Relaxed crystal structures

InP (F-43m), relaxed in r2SCAN+rVV10:
{"group": "F-43m", "cell": {"a": 5.886}, "sites": [["In", "4a", 0, 0, 0], ["P", "4c", 0.25, 0.25, 0.25]]}

Zn3In6P8 (I-4m2), relaxed in r2SCAN+rVV10:
{"group": "I-4m2", "cell": {"a": 8.289, "c": 11.49}, "sites": [["Zn", "2a", 0, 0, 0], ["Zn", "4e", 0, 0, 0.2518], ["In", "8g", 0.2637, 0.2637, 0], ["In", "2c", 0, 0.5, 0.25], ["In", "2d", 0, 0.5, 0.75], ["P", "8i", 0.2405, 0, 0.1242], ["P", "8i", 0.2377, 0, 0.6369]]}

Li3In7P8 (I-4m2), relaxed in r2SCAN+rVV10:
{"group": "I-4m2", "cell": {"a": 8.375, "c": 11.708}, "sites": [["Li", "2a", 0, 0, 0], ["Li", "4e", 0, 0, 0.2343], ["In", "2b", 0, 0, 0.5], ["In", "4f", 0, 0.5, -0.001], ["In", "8h", 0.2624, 0.7624, 0.25], ["P", "8i", 0.2425, 0, 0.1158], ["P", "8i", 0.2477, 0, 0.6297]]}

TlIn7P8 (F-43m), relaxed in r2SCAN+rVV10:
{"group": "F-43m", "cell": {"a": 11.801}, "sites": [["Tl", "4a", 0, 0, 0], ["In", "4b", 0.5, 0.5, 0.5], ["In", "24g", -0.0004, 0.25, 0.25], ["P", "16e", 0.1267, 0.1267, 0.1267], ["P", "16e", 0.625, 0.625, 0.625]]}

ScIn3P4 (P63mc), relaxed in r2SCAN+rVV10:
{"group": "P6_3mc", "cell": {"a": 8.35, "c": 6.818}, "sites": [["Sc", "2b", "1/3", "2/3", 0], ["In", "6c", 0.8344, 0.1656, 0.0001], ["P", "2b", "1/3", "2/3", 0.3749], ["P", "6c", 0.833, 0.167, 0.3754]]}

In7AsP6 (R3), relaxed in r2SCAN+rVV10:
{"group": "R3", "cell": {"a": 11.063, "c": 10.241}, "sites": [["As", "3a", 0, 0, 0], ["P", "9b", 0.4291, 0.1425, -0.0015], ["P", "9b", 0.5713, 0.8577, 0.0017], ["In", "3a", 0, 0, 0.2558], ["In", "9b", 0.4232, 0.1391, 0.2474], ["In", "9b", 0.5717, 0.858, 0.2509]]}

SrIn2P2 (P63/mmc), relaxed in r2SCAN+rVV10:
{"group": "P6_3/mmc", "cell": {"a": 4.105, "c": 17.853}, "sites": [["Sr", "2a", 0, 0, 0], ["In", "4f", "1/3", "2/3", 0.6722], ["P", "4f", "1/3", "2/3", 0.1086]]}

In7P5Te3 (R3m), relaxed in r2SCAN+rVV10:
{"group": "R3m", "cell": {"a": 8.444, "c": 20.817}, "sites": [["In", "3a", 0, 0, 0.501], ["In", "9b", 0.5056, 0.4944, 0.0082], ["In", "9b", 0.5098, 0.4902, 0.4964], ["Te", "9b", 0.1459, 0.8541, 0.9646], ["P", "3a", 0, 0, 0.1127], ["P", "3a", 0, 0, 0.6269], ["P", "9b", 0.5013, 0.4987, 0.1302]]}

In6AsP5 (C222), relaxed in r2SCAN+rVV10:
{"group": "C222", "cell": {"a": 5.918, "b": 17.752, "c": 5.919}, "sites": [["As", "2a", 0, 0, 0], ["P", "4g", 0, 0.333, 0], ["P", "2c", 0.5, 0, 0.5], ["P", "4h", 0, 0.1681, 0.5], ["In", "8l", 0.2541, 0.0851, 0.2552], ["In", "4k", 0.25, 0.25, 0.7527]]}

In2PbP2 (P63/mmc), relaxed in r2SCAN+rVV10:
{"group": "P6_3/mmc", "cell": {"a": 4.082, "c": 17.756}, "sites": [["Pb", "2a", 0, 0, 0], ["In", "4f", "1/3", "2/3", 0.671], ["P", "4f", "1/3", "2/3", 0.1059]]}
